Relaxed surfaces of Mn2GaGe (P21)

Miller indices refer to the conventional cell with roughly a = 4.9 Å, b = 4.9 Å, c = 4.9 Å, beta = 89.0°. A slab's termination, or an adsorbate's site, needn't be the most stable one. Unless it was free, the lattice is the bulk crystal's, which may come from another functional.

A (100) slab (12 Ga, 12 Ge and 24 Mn atoms), relaxed in r2SCAN:
48
Lattice="4.8824 0 0 0 9.7117 0 0 0 27.718" pbc="T T F"
Mn 1.829 3.33 7.227
Mn 1.829 8.186 7.227
Ge 0.764 0.882 7.339
Ge 0.764 5.738 7.339
Ga 4.219 3.192 8.081
Ga 4.219 8.048 8.081
Mn 3.164 0.817 8.249
Mn 3.164 5.673 8.249
Ga 1.651 2.295 9.704
Mn 0.677 4.713 9.748
Ga 1.651 7.151 9.704
Mn 0.677 9.569 9.748
Ge 3.182 4.822 10.643
Ge 3.182 9.678 10.643
Mn 4.156 2.369 10.728
Mn 4.156 7.225 10.728
Mn 1.71 3.408 12.05
Mn 1.71 8.264 12.05
Ge 0.709 0.934 12.21
Ge 0.709 5.79 12.21
Mn 3.077 1.08 13.109
Ga 4.105 3.433 13.114
Mn 3.077 5.936 13.109
Ga 4.105 8.289 13.114
Mn 0.636 0.092 14.609
Ga 1.664 2.595 14.604
Mn 0.636 4.948 14.609
Ga 1.664 7.451 14.604
Ge 3.15 0.238 15.508
Ge 3.15 5.094 15.508
Mn 4.152 2.62 15.668
Mn 4.152 7.476 15.668
Mn 1.715 3.659 16.99
Mn 1.715 8.515 16.99
Ge 0.74 1.206 17.075
Ge 0.74 6.062 17.075
Mn 3.119 1.315 17.97
Ga 4.093 3.733 18.014
Mn 3.119 6.171 17.97
Ga 4.093 8.589 18.014
Mn 0.723 0.355 19.469
Mn 0.723 5.211 19.469
Ga 1.778 2.836 19.637
Ga 1.778 7.692 19.637
Ge 3.205 0.29 20.379
Ge 3.205 5.146 20.379
Mn 4.27 2.698 20.491
Mn 4.27 7.554 20.491

A (100) slab (12 Ga, 12 Ge and 24 Mn atoms), relaxed in r2SCAN:
48
Lattice="4.8824 0 0 0 9.7117 0 0 0 27.5169" pbc="T T F"
Ga 1.625 1.714 7.345
Mn 0.7 4.174 7.33
Ga 1.625 6.57 7.345
Mn 0.7 9.03 7.33
Ge 3.191 4.484 7.931
Ge 3.191 9.34 7.931
Mn 4.103 2.011 8.226
Mn 4.103 6.867 8.226
Mn 1.784 3.124 9.589
Mn 1.784 7.98 9.589
Ge 0.707 0.634 9.741
Ge 0.707 5.49 9.741
Mn 3.111 0.775 10.535
Mn 3.111 5.631 10.535
Ga 4.174 3.142 10.55
Ga 4.174 7.998 10.55
Ga 1.725 2.277 12.088
Mn 0.695 4.633 12.089
Ga 1.725 7.133 12.088
Mn 0.695 9.489 12.089
Ge 3.217 4.83 12.967
Ge 3.217 9.686 12.967
Mn 4.211 2.347 13.106
Mn 4.211 7.203 13.106
Mn 1.77 3.388 14.411
Mn 1.77 8.244 14.411
Ge 0.776 0.905 14.55
Ge 0.776 5.76 14.55
Mn 3.137 1.102 15.427
Ga 4.167 3.458 15.429
Mn 3.137 5.957 15.427
Ga 4.167 8.314 15.429
Mn 0.67 0.104 16.982
Ga 1.732 2.593 16.967
Mn 0.67 4.96 16.982
Ga 1.732 7.449 16.967
Ge 3.148 0.245 17.776
Ge 3.148 5.101 17.776
Mn 4.225 2.611 17.928
Mn 4.225 7.467 17.928
Mn 1.662 3.724 19.291
Mn 1.662 8.58 19.291
Ge 0.75 1.251 19.586
Ge 0.75 6.107 19.586
Mn 3.142 1.561 20.187
Ga 4.067 4.021 20.172
Mn 3.142 6.417 20.187
Ga 4.067 8.877 20.172

A (001) slab (12 Ga, 12 Ge and 24 Mn atoms), relaxed in r2SCAN with the first 16 atoms held:
48
Lattice="4.8824 0 0 0 9.8284 0 0 0 27.4079" pbc="T T F"
Mn 1.743 2.692 11.987
Ga 4.14 3.766 12.008
Mn 1.743 7.606 11.987
Ga 4.14 8.68 12.008
Ga 1.698 0.279 12.922
Mn 4.184 1.354 12.942
Ga 1.698 5.194 12.922
Mn 4.184 6.268 12.942
Mn 3.112 3.623 14.356
Mn 3.112 8.537 14.356
Ge 0.754 2.686 14.474
Ge 0.754 7.6 14.474
Ge 3.195 1.07 15.303
Ge 3.195 5.984 15.303
Mn 0.671 0.133 15.421
Mn 0.671 5.047 15.421
Mn 1.918 2.871 7.288
Ga 4.384 3.983 7.25
Mn 1.918 7.785 7.288
Ga 4.384 8.898 7.25
Ga 1.771 0.465 7.848
Ga 1.771 5.379 7.848
Mn 4.227 1.551 8.083
Mn 4.227 6.465 8.083
Mn 3.112 3.903 9.557
Mn 3.112 8.817 9.557
Ge 0.714 2.953 9.658
Ge 0.714 7.867 9.658
Ge 3.146 1.351 10.427
Ge 3.146 6.265 10.427
Mn 0.667 0.414 10.513
Mn 0.667 5.328 10.513
Mn 1.761 2.356 16.894
Ga 4.191 3.426 16.866
Mn 1.761 7.27 16.894
Ga 4.191 8.341 16.866
Ga 1.775 4.825 17.662
Ga 1.775 9.739 17.662
Mn 4.216 1.031 17.771
Mn 4.216 5.945 17.771
Mn 3.088 3.323 19.255
Mn 3.088 8.237 19.255
Ge 0.71 2.466 19.411
Ge 0.71 7.381 19.411
Ge 2.894 0.833 20.024
Mn 0.467 4.883 20.041
Ge 2.894 5.748 20.024
Mn 0.467 9.797 20.041

A (102) slab (20 Ga, 20 Ge and 40 Mn atoms), relaxed in r2SCAN:
80
Lattice="4.8824 0 0 0 21.3995 0 0 0 23.954" pbc="T T F"
Ge 3.171 1.487 7.175
Ge 3.171 12.187 7.175
Mn 4.002 6.986 7.3
Mn 4.002 17.686 7.3
Ga 4.466 4.424 7.445
Mn 3.031 9.676 7.445
Ga 4.466 15.124 7.445
Mn 3.031 20.376 7.445
Ga 1.571 6.197 7.474
Ga 1.571 16.897 7.474
Mn 0.685 0.797 7.687
Mn 0.685 11.497 7.687
Ge 0.608 8.943 7.806
Ge 0.608 19.643 7.806
Mn 1.987 3.529 7.938
Mn 1.987 14.229 7.938
Mn 4.322 2.734 9.36
Mn 4.322 13.433 9.36
Ge 3.038 7.924 9.502
Ge 3.038 18.624 9.502
Mn 3.172 5.416 9.568
Mn 3.172 16.116 9.568
Ga 4.084 0.121 9.663
Ga 4.084 10.82 9.663
Ga 1.84 1.776 9.804
Ga 1.84 12.475 9.804
Mn 0.558 7.219 9.885
Mn 0.558 17.919 9.885
Ge 0.794 4.708 10.027
Ge 0.794 15.408 10.027
Mn 1.65 9.866 10.155
Mn 1.65 20.566 10.155
Ge 3.232 3.601 11.516
Ge 3.232 14.301 11.516
Mn 4.147 9.126 11.637
Mn 4.147 19.825 11.637
Mn 3.17 1.068 11.897
Ga 4.096 6.468 11.906
Mn 3.17 11.768 11.897
Ga 4.096 17.167 11.906
Ga 1.655 8.108 12.048
Ga 1.655 18.807 12.048
Mn 0.729 2.807 12.057
Mn 0.729 13.507 12.057
Mn 1.706 5.45 12.317
Mn 1.706 16.149 12.317
Ge 0.791 0.275 12.438
Ge 0.791 10.974 12.438
Mn 4.091 4.709 13.799
Mn 4.091 15.409 13.799
Ge 3.235 9.867 13.927
Ge 3.235 20.566 13.927
Ga 4.281 2.1 14.15
Mn 2.999 7.356 14.069
Ga 4.281 12.8 14.15
Mn 2.999 18.056 14.069
Ga 1.643 3.755 14.291
Ga 1.643 14.454 14.291
Mn 0.73 9.159 14.386
Mn 0.73 19.859 14.386
Ge 0.596 6.651 14.452
Ge 0.596 17.351 14.452
Mn 1.88 1.142 14.594
Mn 1.88 11.841 14.594
Mn 4.428 0.347 16.016
Mn 4.428 11.046 16.016
Ge 3.049 5.632 16.148
Ge 3.049 16.332 16.148
Mn 3.127 3.078 16.267
Mn 3.127 13.778 16.267
Mn 0.59 4.899 16.509
Ga 4.012 8.378 16.48
Ga 2.025 10.151 16.509
Mn 0.59 15.599 16.509
Ga 4.012 19.077 16.48
Ga 2.025 20.85 16.509
Mn 1.561 7.589 16.654
Mn 1.561 18.288 16.654
Ge 0.73 2.388 16.779
Ge 0.73 13.088 16.779

A (210) slab (20 Ga, 20 Ge and 40 Mn atoms), relaxed in r2SCAN with the first 16 atoms held:
80
Lattice="9.7117 0 0 -4.5628 10.9278 0 0 0 23.7369" pbc="T T F"
Mn -0.782 5.275 11.523
Mn 4.074 5.275 11.523
Ge 0.316 10.831 11.526
Ge 5.171 10.831 11.526
Mn 0.196 2.427 11.755
Mn 5.052 2.427 11.755
Ge -0.609 7.948 11.827
Ge 4.247 7.948 11.827
Ga 1.721 6.192 11.987
Ga 6.577 6.192 11.987
Mn 2.505 0.722 12.097
Mn 7.361 0.722 12.097
Mn -3.091 8.895 12.143
Mn 1.765 8.895 12.143
Ga 2.548 3.346 12.213
Ga 7.404 3.346 12.213
Ge 0.174 2.192 7.174
Ge 5.03 2.192 7.174
Mn -0.337 7.443 7.282
Mn 4.519 7.443 7.282
Ga -2.389 5.77 7.367
Ga 2.467 5.77 7.367
Ge -0.587 10.014 7.398
Ge 4.269 10.014 7.398
Mn 0.143 4.694 7.52
Mn 4.998 4.694 7.52
Mn 2.641 3.045 7.602
Mn 7.497 3.045 7.602
Ga -2.751 8.397 7.582
Ga 2.105 8.397 7.582
Mn 1.496 0.117 7.712
Mn 6.352 0.117 7.712
Mn 3.998 0.866 9.254
Mn 8.853 0.866 9.254
Ge 0.413 6.475 9.451
Ge 5.269 6.475 9.451
Mn 0.443 9.021 9.592
Mn 5.299 9.021 9.592
Ga 1.647 1.779 9.747
Ga 6.503 1.779 9.747
Ge -0.677 3.474 9.678
Ge 4.179 3.474 9.678
Mn 1.803 4.511 9.935
Mn 6.659 4.511 9.935
Mn -1.995 7.236 9.884
Mn 2.861 7.236 9.884
Ga -2.028 9.863 9.952
Ga 2.828 9.863 9.952
Ge 0.034 4.301 13.741
Ge 4.89 4.301 13.741
Mn -0.693 9.598 13.744
Mn 4.163 9.598 13.744
Mn 0.201 6.814 13.968
Mn 5.057 6.814 13.968
Ge 3.876 1.301 14.056
Ge 8.732 1.301 14.056
Ga -3.096 10.553 14.168
Ga 1.759 10.553 14.168
Mn 1.407 2.298 14.284
Mn 6.262 2.298 14.284
Mn 2.532 5.124 14.272
Mn 7.388 5.124 14.272
Ga -2.267 7.718 14.425
Ga 2.589 7.718 14.425
Mn -1.192 3.145 15.805
Mn 3.664 3.145 15.805
Ge 0.205 8.632 16.034
Ge 5.061 8.632 16.034
Mn -0.051 0.25 16.154
Mn 4.805 0.25 16.154
Ga 1.197 3.91 16.3
Ga 6.052 3.91 16.3
Ge -0.86 6.004 16.333
Ge 3.996 6.004 16.333
Mn 1.555 6.531 16.48
Mn 6.411 6.531 16.48
Mn -2.2 9.489 16.479
Mn 2.656 9.489 16.479
Ga 2.348 1.15 16.615
Ga 7.204 1.15 16.615

A (10-1) slab (8 Ga, 8 Ge and 16 Mn atoms), relaxed in r2SCAN:
32
Lattice="4.8824 0 0 0 7.1116 0 0 0 27.1839" pbc="T T F"
Ge 0.689 0 7.023
Ga 1.794 2.255 7.571
Mn 3.135 0.005 7.729
Mn 4.218 2.771 8.376
Mn 1.729 4.692 8.416
Ga 4.146 5.239 9.316
Mn 0.683 0.316 9.535
Ge 3.166 1.043 10.035
Ge 0.729 2.84 10.48
Mn 3.114 3.548 11.047
Ga 1.681 5.631 11.026
Mn 4.18 6.383 11.783
Mn 1.734 0.951 12.062
Ga 4.143 1.701 12.737
Mn 0.681 3.835 12.798
Ge 3.189 4.604 13.355
Ge 0.748 6.34 13.829
Ga 1.702 2.132 14.447
Mn 3.122 7.109 14.386
Mn 4.175 2.883 15.122
Mn 1.739 4.561 15.402
Mn 0.673 0.286 16.137
Ga 4.122 5.314 16.159
Ge 3.17 0.993 16.704
Ge 0.724 2.79 17.15
Mn 3.124 3.518 17.65
Ga 1.702 5.706 17.869
Mn 1.777 1.062 18.809
Mn 4.167 6.25 18.769
Mn 0.691 3.827 19.455
Ga 4.236 1.575 19.614
Ge 3.127 3.826 20.162

A (101) slab (8 Ga, 8 Ge and 16 Mn atoms), relaxed in r2SCAN:
32
Lattice="4.8824 0 0 0 6.6994 0 0 0 28.1002" pbc="T T F"
Ga 4.19 3.46 7.098
Ge 2.998 1.282 7.781
Mn 1.718 3.468 7.923
Mn 0.545 0.949 8.506
Mn 3.245 5.666 8.775
Ge 0.806 5.293 9.523
Mn 4.218 3.224 9.678
Ga 1.749 2.409 10.289
Ga 4.123 0.798 10.689
Ge 3.191 4.759 11.403
Mn 1.723 0.055 11.464
Mn 0.691 4.17 12.094
Mn 3.129 2.422 12.442
Mn 4.189 6.551 13.091
Ge 0.762 1.863 13.178
Ga 1.709 5.765 13.854
Ga 4.15 4.155 14.245
Ge 3.204 1.358 14.921
Mn 1.748 3.369 15.009
Mn 0.688 0.799 15.657
Mn 3.134 5.75 16.005
Mn 4.166 3.166 16.635
Ge 0.751 5.162 16.697
Ga 1.683 2.423 17.411
Ga 4.192 0.812 17.81
Mn 1.778 6.696 18.422
Ge 3.249 4.627 18.575
Mn 0.805 4.252 19.325
Mn 2.988 2.271 19.594
Mn 4.161 6.451 20.175
Ge 0.559 1.938 20.318
Ga 1.75 6.458 21.002

A (10-2) slab (20 Ga, 20 Ge and 40 Mn atoms), relaxed in r2SCAN:
80
Lattice="4.8824 0 0 0 22.4383 0 0 0 23.455" pbc="T T F"
Ga 1.805 1.677 7.118
Ga 1.805 12.896 7.118
Ge 2.631 7.125 7.18
Ge 1.002 10.36 7.246
Ge 2.631 18.344 7.18
Ge 1.002 21.579 7.246
Mn 1.862 4.319 7.347
Mn 1.862 15.538 7.347
Mn 0.116 7.918 7.457
Mn 0.116 19.138 7.457
Mn 4.268 2.641 7.629
Mn 4.268 13.86 7.629
Ga 4.316 5.22 7.754
Mn 3.423 10.967 7.807
Ga 4.316 16.439 7.754
Mn 3.423 22.186 7.807
Mn 2.064 8.797 9.165
Mn 2.064 20.016 9.165
Ga 1.497 6.201 9.344
Ga 1.497 17.42 9.344
Mn 0.727 0.546 9.396
Mn 0.727 11.766 9.396
Ge 0.759 3.204 9.647
Ge 0.759 14.423 9.647
Ge 3.189 1.487 9.679
Ge 3.189 12.706 9.679
Mn 3.991 6.923 9.798
Ga 4.43 9.482 9.797
Mn 3.991 18.142 9.798
Ga 4.43 20.701 9.797
Mn 3.123 4.128 9.894
Mn 3.123 15.348 9.894
Ga 1.652 10.423 11.346
Ga 1.652 21.642 11.346
Mn 0.652 4.872 11.518
Mn 0.652 16.091 11.518
Ge 0.68 7.589 11.607
Ge 0.68 18.809 11.607
Mn 1.691 1.873 11.694
Mn 1.691 13.092 11.694
Mn 4.132 0.203 11.761
Ge 3.121 5.706 11.848
Mn 4.132 11.422 11.761
Ge 3.121 16.925 11.848
Mn 3.093 8.424 11.936
Mn 3.093 19.643 11.936
Ga 4.093 2.873 12.109
Ga 4.093 14.092 12.109
Mn 0.682 9.167 13.561
Mn 0.682 20.386 13.561
Ga 1.989 3.813 13.658
Mn 1.55 6.373 13.657
Ga 1.989 15.032 13.658
Mn 1.55 17.592 13.657
Ge 0.748 0.589 13.776
Ge 3.2 10.091 13.808
Ge 0.748 11.808 13.776
Ge 3.2 21.31 13.808
Mn 3.169 1.53 14.059
Ga 3.938 7.094 14.111
Mn 3.169 12.749 14.059
Ga 3.938 18.314 14.111
Mn 4.505 4.499 14.29
Mn 4.505 15.718 14.29
Mn 0.982 2.328 15.648
Mn 0.982 13.548 15.648
Ga 1.874 8.075 15.701
Ga 1.874 19.294 15.701
Mn 1.827 10.655 15.825
Mn 1.827 21.874 15.825
Mn 2.557 5.377 15.998
Mn 2.557 16.596 15.998
Mn 4.303 8.977 16.108
Mn 4.303 20.196 16.108
Ge 3.443 2.936 16.209
Ge 3.443 14.155 16.209
Ga 4.246 0.4 16.337
Ge 0.19 6.171 16.275
Ga 4.246 11.619 16.337
Ge 0.19 17.39 16.275

A (011) slab (16 Ga, 16 Ge and 32 Mn atoms), relaxed in r2SCAN with the first 22 atoms held:
64
Lattice="8.2898 0 0 2.8069 8.1569 0 0 0 27.6036" pbc="T T F"
Ga 3.781 3.925 11.215
Ga 9.33 8.004 11.215
Mn 5.697 2.198 11.91
Mn 2.956 6.277 11.91
Mn 8.421 1.295 12.158
Mn 5.679 5.374 12.158
Ge 7.502 3.753 12.888
Ge 4.76 7.832 12.888
Mn 1.706 3.825 12.952
Mn 7.254 7.903 12.952
Ga 3.674 2.133 13.584
Ga 9.222 6.212 13.584
Ge 6.48 1.12 14.02
Ge 3.739 5.198 14.02
Mn 5.659 3.643 14.634
Mn 2.917 7.722 14.634
Ga 0.906 1.992 14.655
Ga 6.454 6.071 14.655
Mn 2.822 0.265 15.349
Mn 8.37 4.344 15.349
Mn 2.804 3.441 15.598
Mn 8.352 7.519 15.598
Ge 7.052 1.393 7.06
Ge 4.31 5.471 7.06
Ga 1.215 1.88 7.695
Mn 5.842 3.534 7.695
Ga 6.763 5.958 7.695
Mn 3.1 7.613 7.695
Mn 2.997 0.127 8.448
Mn 8.545 4.205 8.448
Mn 3.045 3.478 8.564
Mn 8.594 7.557 8.564
Ge 4.824 1.776 9.323
Ge 2.082 5.855 9.323
Mn 7.334 1.717 9.598
Mn 4.593 5.796 9.598
Ga 6.535 4.076 10.167
Ga 3.793 8.155 10.167
Ge 1.087 3.061 10.549
Ge 6.635 7.14 10.549
Mn 3.01 1.489 11.165
Mn 8.558 5.568 11.165
Ge 4.638 1.807 16.309
Ge 10.186 5.885 16.309
Mn 7.132 1.85 16.402
Mn 4.391 5.928 16.402
Ga 0.76 0.138 17.066
Ga 6.309 4.216 17.066
Ge 9.128 3.27 17.425
Ge 6.387 7.349 17.425
Mn 2.746 1.679 17.957
Mn 8.294 5.757 17.957
Ga 6.285 0.068 18.224
Ga 3.544 4.147 18.224
Mn 5.329 2.357 18.925
Mn 2.587 6.435 18.925
Mn 8.316 1.515 19.125
Mn 5.575 5.593 19.125
Ge 7.225 3.814 19.83
Mn 1.448 3.959 19.825
Ge 4.483 7.892 19.83
Mn 6.997 8.037 19.825
Ga 3.02 2.065 20.54
Ga 8.568 6.143 20.54

A (110) slab (16 Ga, 16 Ge and 32 Mn atoms), relaxed in r2SCAN with the first 24 atoms held:
64
Lattice="8.2898 0 0 -2.9444 8.1083 0 0 0 27.7184" pbc="T T F"
Mn 2.891 1.095 12.029
Mn 5.563 5.149 12.029
Mn 0.179 0.116 12.245
Mn 2.852 4.171 12.245
Mn 5.614 0.827 12.927
Mn -0.003 4.881 12.927
Ga 0.867 2.481 12.971
Ga 3.54 6.535 12.971
Ga 6.389 3.315 13.657
Ga 0.771 7.369 13.657
Ge 3.673 2.314 14.061
Ge -1.944 6.368 14.061
Ge 7.437 0.59 14.689
Mn 1.641 0.681 14.661
Ge 1.819 4.644 14.689
Mn 4.313 4.735 14.661
Mn 0.015 2.99 15.49
Mn 2.688 7.044 15.49
Mn 5.593 2.012 15.705
Mn -0.024 6.066 15.705
Ga 3.609 0.322 16.431
Mn 2.738 2.723 16.388
Ga 6.281 4.376 16.431
Mn 5.411 6.777 16.388
Ge 3.138 2.872 7.063
Ge -2.479 6.926 7.063
Ge 7.535 0.994 7.741
Ge 1.918 5.048 7.741
Mn 1.809 0.875 7.816
Mn 4.482 4.929 7.816
Mn 0.234 3.256 8.456
Mn 2.907 7.31 8.456
Mn 5.557 2.335 8.666
Mn -0.06 6.389 8.666
Ga 3.766 0.562 9.506
Ga 6.439 4.616 9.506
Mn 2.894 2.982 9.583
Mn 5.566 7.036 9.583
Ga 0.95 1.443 10.219
Ga 3.623 5.498 10.219
Ge 6.592 0.43 10.554
Ge 0.975 4.484 10.554
Mn 7.208 2.864 11.204
Mn 1.591 6.918 11.204
Ge 4.718 2.745 11.27
Ge -0.899 6.8 11.27
Ga 0.841 1.133 17.108
Ga 3.514 5.187 17.108
Ge 6.408 0.099 17.522
Ge 0.791 4.153 17.522
Mn 7.063 2.535 18.03
Mn 1.446 6.589 18.03
Ge 4.543 2.487 18.359
Ge -1.074 6.542 18.359
Mn 2.746 0.796 19.037
Mn 5.419 4.851 19.037
Mn 2.685 3.973 19.205
Mn 5.358 8.027 19.205
Mn 5.473 0.561 19.856
Ga 0.818 2.274 19.899
Mn -0.145 4.615 19.856
Ga 3.491 6.328 19.899
Ga 6.447 2.81 20.581
Ga 0.83 6.865 20.581
